Relaxed surfaces of Al2IrO6 (Pnnm)

Miller indices refer to the conventional cell with roughly a = 4.4 Å, b = 5.0 Å, c = 8.1 Å. A slab's termination, or an adsorbate's site, needn't be the most stable one. Unless it was free, the lattice is the bulk crystal's, which may come from another functional.

A (101) slab (24 Al, 12 Ir and 72 O atoms), relaxed in r2SCAN:
108
Lattice="9.832 0 0 -4.9124 9.3557 0 0 0 25.2487" pbc="T T F"
O 0.989 1.837 7.27
O 5.905 1.837 7.27
O 1.466 6.517 7.268
O 6.382 6.517 7.268
O 3.255 2.962 7.918
O 8.171 2.962 7.918
O -0.8 7.635 7.915
O 4.116 7.635 7.915
Al 2.396 1.237 8.37
Al 7.312 1.237 8.37
Al 0.056 5.913 8.368
Al 4.972 5.913 8.368
O 0.873 4.322 8.458
O 5.789 4.322 8.458
O -3.336 9.001 8.464
O 1.58 9.001 8.464
Ir 0.02 2.576 8.656
Ir 4.936 2.576 8.656
Ir -2.482 7.256 8.653
Ir 2.434 7.256 8.653
O 4.055 0.814 8.922
O 8.971 0.814 8.922
O -1.605 5.495 8.925
O 3.31 5.495 8.925
Al 2.465 3.961 9.506
Al 7.381 3.961 9.506
Al -0.013 8.638 9.508
Al 4.903 8.638 9.508
O 1.63 2.23 9.673
O 6.546 2.23 9.673
O 0.823 6.906 9.67
O 5.739 6.906 9.67
O -0.845 3.337 10.277
O 4.071 3.337 10.277
O -1.619 8.014 10.277
O 3.297 8.014 10.277
O 1.591 4.493 11.04
O 6.507 4.493 11.04
O -4.055 9.17 11.041
O 0.861 9.17 11.041
O 3.258 0.948 11.831
O 8.174 0.948 11.831
O -0.808 5.626 11.831
O 4.108 5.626 11.831
Al -0.011 3.81 11.857
Al 4.905 3.81 11.857
Al -2.453 8.489 11.857
Al 2.463 8.489 11.857
O 0.843 2.264 12.394
O 5.759 2.264 12.394
O -3.307 6.941 12.395
O 1.609 6.941 12.395
Ir -0.005 0.53 12.624
Ir 4.911 0.53 12.624
Ir -2.462 5.207 12.624
Ir 2.454 5.207 12.624
O -1.616 3.473 12.854
O 3.3 3.473 12.854
O -0.85 8.151 12.854
O 4.066 8.151 12.854
O 1.647 0.111 13.418
O 6.563 0.111 13.418
Al 2.445 1.926 13.391
Al 7.362 1.926 13.391
O 0.801 4.789 13.417
O 5.717 4.789 13.417
Al 0.003 6.605 13.392
Al 4.919 6.605 13.392
O 4.048 1.245 14.208
O 8.964 1.245 14.208
O -1.598 5.922 14.208
O 3.318 5.922 14.208
O 1.612 2.4 14.972
O 6.528 2.4 14.972
O 0.838 7.077 14.972
O 5.754 7.077 14.972
O -0.83 3.509 15.578
O 4.086 3.509 15.578
O -1.637 8.185 15.576
O 3.279 8.185 15.576
Al 0.005 1.776 15.741
Al 4.921 1.776 15.741
Al -2.472 6.454 15.743
Al 2.444 6.454 15.743
O 0.851 0.245 16.327
O 5.767 0.245 16.327
O 1.598 4.919 16.324
O 6.514 4.92 16.324
Ir 2.475 3.159 16.596
Ir 7.391 3.159 16.596
Ir -0.027 7.839 16.593
Ir 4.889 7.839 16.593
O 3.329 1.414 16.785
O 8.245 1.414 16.785
O -0.88 6.092 16.791
O 4.036 6.092 16.791
Al -0.063 4.502 16.881
Al 4.853 4.502 16.88
Al -2.403 9.178 16.879
Al 2.513 9.178 16.879
O 0.793 2.78 17.334
O 5.709 2.78 17.334
O -3.263 7.453 17.331
O 1.653 7.453 17.331
O -1.473 3.898 17.98
O 3.443 3.898 17.98
O -0.996 8.578 17.979
O 3.92 8.577 17.979

A (100) slab (24 Al, 12 Ir and 72 O atoms), relaxed in r2SCAN:
108
Lattice="8.2537 0 0 0 9.832 0 0 0 27.4131" pbc="T T F"
O 2.755 3.904 7.234
O 5.499 3.904 7.234
O 2.755 8.82 7.234
O 5.499 8.82 7.234
O 4.127 1.661 7.303
O 4.127 6.577 7.303
Ir 4.127 4.85 8.031
Ir 4.127 9.766 8.031
Al 2.728 2.507 8.479
Al 5.526 2.507 8.479
Al 2.728 7.423 8.479
Al 5.526 7.423 8.479
O 2.666 0.848 9.148
O 5.588 0.848 9.148
O 2.666 5.764 9.148
O 5.588 5.764 9.148
O 4.127 3.305 9.285
O 4.127 8.221 9.285
O 1.381 3.316 9.368
O 6.873 3.316 9.368
O 1.381 8.232 9.368
O 6.873 8.232 9.368
O 0 0.815 9.508
O 0 5.731 9.508
Al 1.58 0.021 10.365
Al 6.674 0.021 10.365
Ir 0 2.463 10.44
Al 1.58 4.937 10.365
Al 6.674 4.937 10.365
Ir 0 7.379 10.44
O 0 4.122 11.309
O 0 9.038 11.309
O 1.415 1.615 11.446
O 6.839 1.615 11.446
O 1.415 6.531 11.446
O 6.839 6.531 11.446
O 2.713 4.09 11.568
O 5.541 4.09 11.568
O 2.713 9.006 11.568
O 5.541 9.006 11.568
O 4.127 1.679 11.698
O 4.127 6.595 11.698
Ir 4.127 0.026 12.592
Al 2.558 2.486 12.62
Al 5.696 2.486 12.62
Ir 4.127 4.942 12.592
Al 2.558 7.402 12.62
Al 5.696 7.402 12.62
O 4.127 3.29 13.498
O 4.127 8.206 13.498
O 2.73 0.885 13.646
O 5.524 0.885 13.646
O 2.73 5.801 13.646
O 5.524 5.801 13.646
O 1.398 3.342 13.769
O 6.856 3.342 13.769
O 1.398 8.258 13.769
O 6.856 8.258 13.769
O 0 0.832 13.918
O 0 5.748 13.918
Al 1.571 0.029 14.796
Al 6.682 0.029 14.796
Ir 0 2.485 14.823
Al 1.571 4.945 14.796
Al 6.682 4.945 14.796
Ir 0 7.401 14.823
O 0 4.14 15.715
O 0 9.056 15.715
O 1.414 1.635 15.847
O 6.84 1.635 15.847
O 1.414 6.551 15.847
O 6.84 6.551 15.847
O 2.713 4.078 15.97
O 5.541 4.078 15.97
O 2.713 8.994 15.97
O 5.541 8.994 15.97
O 4.127 1.676 16.112
O 4.127 6.592 16.112
Ir 4.127 0.012 16.979
Al 2.551 2.484 17.047
Al 5.702 2.484 17.047
Ir 4.127 4.928 16.979
Al 2.551 7.4 17.047
Al 5.702 7.4 17.047
O 4.127 3.286 17.916
O 4.127 8.202 17.916
O 0 0.854 18.129
O 2.747 0.865 18.052
O 5.507 0.865 18.052
O 0 5.77 18.129
O 2.747 5.781 18.052
O 5.507 5.781 18.052
O 1.458 3.311 18.264
O 6.796 3.311 18.264
O 1.458 8.227 18.264
O 6.796 8.227 18.264
Al 1.399 0.055 18.934
Al 6.855 0.055 18.934
Al 1.399 4.971 18.934
Al 6.855 4.971 18.934
Ir 0 2.4 19.383
Ir 0 7.316 19.383
O 0 4.128 20.111
O 0 9.044 20.111
O 1.371 1.454 20.179
O 6.883 1.454 20.179
O 1.371 6.37 20.179
O 6.883 6.37 20.179

A (010) slab (24 Al, 12 Ir and 72 O atoms), relaxed in r2SCAN:
108
Lattice="8.2537 0 0 0 8.8103 0 0 0 29.9166" pbc="T T F"
O 0 1.05 7.374
O 0 5.455 7.374
O 1.393 3.188 7.996
O 6.861 3.188 7.996
O 1.393 7.593 7.996
O 6.861 7.593 7.996
Ir 0 4.269 8.639
Ir 0 8.674 8.639
O 4.127 1.731 9.109
Al 2.411 2.262 9.1
Al 5.842 2.262 9.1
O 4.127 6.136 9.109
Al 2.411 6.667 9.1
Al 5.842 6.667 9.1
O 1.404 0.935 9.624
O 6.85 0.935 9.624
O 1.404 5.34 9.624
O 6.85 5.34 9.624
O 0 3.515 10.406
O 0 7.921 10.406
O 2.725 3.317 10.489
O 5.528 3.317 10.489
O 2.725 7.722 10.489
O 5.528 7.722 10.489
Al 1.515 0.013 11.28
Al 6.739 0.013 11.28
Ir 4.127 2.187 11.27
Al 1.515 4.418 11.28
Al 6.739 4.418 11.28
Ir 4.127 6.592 11.27
O 0 0.907 12.09
O 2.7 1.16 12.112
O 5.554 1.16 12.112
O 0 5.312 12.09
O 2.7 5.566 12.112
O 5.554 5.566 12.112
O 1.385 3.364 12.878
O 6.869 3.364 12.878
O 1.385 7.769 12.878
O 6.869 7.769 12.878
O 4.127 3.001 12.965
O 4.127 7.406 12.965
Al 2.529 2.191 13.71
Al 5.725 2.191 13.71
Al 2.529 6.596 13.71
Al 5.725 6.596 13.71
Ir 0 4.395 13.755
Ir 0 8.801 13.755
O 4.127 1.267 14.54
O 4.127 5.673 14.54
O 1.401 1.033 14.602
O 6.853 1.033 14.602
O 1.401 5.438 14.602
O 6.853 5.438 14.602
O 2.725 3.235 15.316
O 5.529 3.235 15.316
O 2.725 7.64 15.316
O 5.529 7.64 15.316
O 0 3.47 15.378
O 0 7.875 15.378
Ir 4.127 2.192 16.163
Al 1.599 4.392 16.209
Al 6.655 4.392 16.209
Ir 4.127 6.597 16.163
Al 1.599 8.797 16.209
Al 6.655 8.797 16.209
O 0 0.796 16.954
O 2.744 1.157 17.04
O 5.51 1.157 17.04
O 0 5.201 16.954
O 2.744 5.562 17.04
O 5.51 5.562 17.04
O 4.127 3.105 17.828
O 1.426 3.359 17.806
O 6.827 3.359 17.806
O 4.127 7.51 17.828
O 1.426 7.764 17.806
O 6.827 7.764 17.806
Al 2.612 2.211 18.637
Al 5.642 2.211 18.637
Ir 0 4.385 18.648
Al 2.612 6.616 18.637
Al 5.642 6.616 18.637
Ir 0 8.79 18.648
O 1.402 1.109 19.428
O 6.851 1.109 19.428
O 1.402 5.514 19.428
O 6.851 5.514 19.428
O 4.127 1.306 19.513
O 4.127 5.711 19.513
O 2.724 3.133 20.292
O 5.53 3.133 20.292
O 2.724 7.538 20.292
O 5.53 7.538 20.292
Al 1.716 0.054 20.817
Al 6.538 0.054 20.817
O 0 3.929 20.807
Al 1.716 4.459 20.817
Al 6.538 4.459 20.817
O 0 8.334 20.807
Ir 4.127 2.06 21.278
Ir 4.127 6.465 21.278
O 2.732 0.981 21.921
O 5.522 0.981 21.921
O 2.732 5.387 21.921
O 5.522 5.387 21.921
O 4.127 3.246 22.544
O 4.127 7.651 22.544
